Relaxed surfaces of NbW4Si10 (I4/mmm)

Miller indices refer to the conventional cell with roughly a = 3.2 Å, c = 39.3 Å. A slab's termination, or an adsorbate's site, needn't be the most stable one. Unless it was free, the lattice is the bulk crystal's, which may come from another functional.

A (110) slab with Nb10Si20 beyond the crystal's formula (Nb13Si50W12), relaxed in PBEsol:
75
Lattice="4.5385 0 0 -2.2692 19.7467 0 0 0 23.857" pbc="T T F"
Nb 0 0 7.328
Nb 2.269 3.994 7.346
Nb 0 15.753 7.346
Si 2.269 1.326 7.361
Si 2.269 6.617 7.445
Nb 0 7.907 7.356
Si 2.269 9.199 7.439
Si 0 10.548 7.439
Nb 2.269 11.839 7.356
Si 0 13.13 7.445
Si 0 18.42 7.361
Si 0 2.677 7.461
Si 0 5.266 7.454
Si 2.269 14.481 7.454
Si 2.269 17.07 7.461
Nb 2.269 0 9.639
Si 0 1.319 9.625
Si 2.269 2.686 9.629
Si 2.269 5.266 9.646
Si 0 6.622 9.642
Si 0 9.195 9.64
Si 2.269 10.551 9.64
Si 2.269 13.124 9.642
Si 0 14.481 9.646
Si 0 17.061 9.629
Si 2.269 18.428 9.625
W 0 3.994 9.692
W 2.269 7.911 9.689
W 0 11.836 9.689
W 2.269 15.753 9.692
Nb 0 0 11.928
Si 2.269 1.355 11.928
Si 0 2.661 11.928
W 2.269 3.994 11.928
Si 0 5.296 11.928
Si 2.269 6.597 11.928
W 0 7.913 11.928
Si 2.269 9.224 11.928
Si 0 10.523 11.928
W 2.269 11.833 11.928
Si 0 13.15 11.928
Si 2.269 14.451 11.928
W 0 15.752 11.928
Si 2.269 17.085 11.928
Si 0 18.392 11.928
Nb 2.269 0 14.218
Si 0 1.319 14.232
Si 2.269 2.686 14.228
W 0 3.994 14.165
Si 2.269 5.266 14.211
Si 0 6.622 14.215
W 2.269 7.911 14.168
Si 0 9.195 14.217
Si 2.269 10.551 14.217
W 0 11.836 14.168
Si 2.269 13.124 14.215
Si 0 14.481 14.211
W 2.269 15.753 14.165
Si 0 17.061 14.228
Si 2.269 18.428 14.232
Si 0 2.677 16.396
Si 0 5.266 16.403
Si 2.269 6.617 16.411
Si 2.269 9.199 16.418
Si 0 10.548 16.418
Si 0 13.13 16.411
Si 2.269 14.481 16.403
Si 2.269 17.07 16.396
Nb 0 0 16.529
Si 2.269 1.326 16.496
Nb 2.269 3.994 16.511
Nb 0 7.907 16.501
Nb 2.269 11.839 16.501
Nb 0 15.753 16.511
Si 0 18.42 16.496

A (110) slab with Si20W10 beyond the crystal's formula (Nb3Si50W22), relaxed in PBEsol:
75
Lattice="4.5385 0 0 -2.2692 19.7467 0 0 0 23.857" pbc="T T F"
Si 2.269 1.296 7.283
Si 0 18.45 7.283
Si 0 2.707 7.376
Si 0 5.254 7.367
Si 2.269 6.641 7.363
Si 2.269 9.174 7.363
Si 0 10.573 7.363
Si 0 13.105 7.363
Si 2.269 14.492 7.367
Si 2.269 17.039 7.376
W 0 0 7.525
W 2.269 3.996 7.51
W 0 7.914 7.516
W 2.269 11.833 7.516
W 0 15.751 7.51
Nb 2.269 0 9.634
Si 0 1.361 9.633
Si 2.269 2.686 9.629
Si 2.269 5.292 9.644
Si 0 6.614 9.644
Si 0 9.213 9.644
Si 2.269 10.534 9.644
Si 2.269 13.132 9.644
Si 0 14.454 9.644
Si 0 17.061 9.629
Si 2.269 18.386 9.633
W 0 4.001 9.695
W 2.269 7.914 9.694
W 0 11.833 9.694
W 2.269 15.745 9.695
Nb 0 0 11.928
Si 2.269 1.369 11.928
Si 0 2.677 11.928
W 2.269 3.995 11.928
Si 0 5.301 11.928
Si 2.269 6.604 11.928
W 0 7.913 11.928
Si 2.269 9.223 11.928
Si 0 10.524 11.928
W 2.269 11.834 11.928
Si 0 13.143 11.928
Si 2.269 14.445 11.928
W 0 15.752 11.928
Si 2.269 17.07 11.928
Si 0 18.377 11.928
Nb 2.269 0 14.223
Si 0 1.361 14.224
Si 2.269 2.686 14.228
W 0 4.001 14.162
Si 2.269 5.292 14.213
Si 0 6.614 14.213
W 2.269 7.914 14.163
Si 0 9.213 14.212
Si 2.269 10.534 14.212
W 0 11.833 14.163
Si 2.269 13.132 14.213
Si 0 14.454 14.213
W 2.269 15.745 14.162
Si 0 17.061 14.228
Si 2.269 18.386 14.224
W 0 0 16.332
W 2.269 3.996 16.347
W 0 7.914 16.341
W 2.269 11.833 16.341
W 0 15.751 16.347
Si 0 2.707 16.481
Si 0 5.254 16.49
Si 2.269 6.641 16.494
Si 2.269 9.174 16.494
Si 0 10.573 16.494
Si 0 13.105 16.494
Si 2.269 14.492 16.49
Si 2.269 17.039 16.481
Si 2.269 1.296 16.574
Si 0 18.45 16.574

A (110) slab with Si22 beyond the crystal's formula (Nb3Si52W12), relaxed in PBEsol:
67
Lattice="4.5385 0 0 -2.2692 19.7467 0 0 0 28.3954" pbc="T T F"
Si 3.48 0.043 9.499
Si 1.203 0.879 9.618
Si -0.012 6.79 9.642
Si -0.006 16.614 9.616
Si 2.27 17.69 9.646
Si 2.214 5.524 9.655
Si 0.003 9.233 9.659
Si 2.265 10.579 9.669
Si 2.256 13.019 9.666
Si -0.01 14.248 9.669
Si 1.479 3.263 9.795
Si 2.319 1.411 11.83
Si -0.014 2.741 11.869
Si -0.02 5.375 11.872
Si 2.25 6.689 11.889
Si 2.258 9.231 11.88
Si -0.01 10.549 11.888
Si -0.008 13.086 11.905
Si 2.261 14.407 11.879
Si 0.015 18.297 11.95
Nb -2.233 19.69 11.867
W 2.279 4.07 11.976
W -0.017 7.959 11.982
W 2.262 11.818 12.007
W -0.01 15.683 12.024
Si 2.278 16.974 11.972
W 0.027 4.002 14.131
Nb 2.269 0 14.198
Si 0.013 1.366 14.171
Si 2.278 2.689 14.166
Si 2.288 5.363 14.182
Si 0.009 6.618 14.183
W 2.269 7.927 14.187
Si -0.002 9.247 14.192
Si 2.272 10.5 14.203
W 0.001 11.82 14.208
Si 2.26 13.128 14.212
Si -0.019 14.384 14.213
Si -0.008 17.057 14.229
Si 2.256 18.38 14.224
W 2.242 15.745 14.264
Si 2.254 1.45 16.446
Si -0.009 2.772 16.423
W 2.28 4.064 16.371
W 0.008 7.929 16.388
W 2.287 11.788 16.414
W -0.01 15.677 16.419
Nb 4.502 0.056 16.529
Si 0.009 5.339 16.517
Si 2.277 6.661 16.49
Si 2.279 9.198 16.507
Si 0.011 10.516 16.515
Si 0.019 13.058 16.506
Si 2.289 14.371 16.523
Si 2.284 17.006 16.527
Si -0.05 18.336 16.566
Si 0.79 16.484 18.601
Si -0.001 2.057 18.75
Si 2.279 5.498 18.727
Si 0.013 6.727 18.729
Si 0.004 9.168 18.727
Si 2.266 10.514 18.737
Si 0.055 14.222 18.74
Si 2.275 3.132 18.78
Si 2.282 12.957 18.753
Si 1.067 18.867 18.778
Si -1.211 19.704 18.896
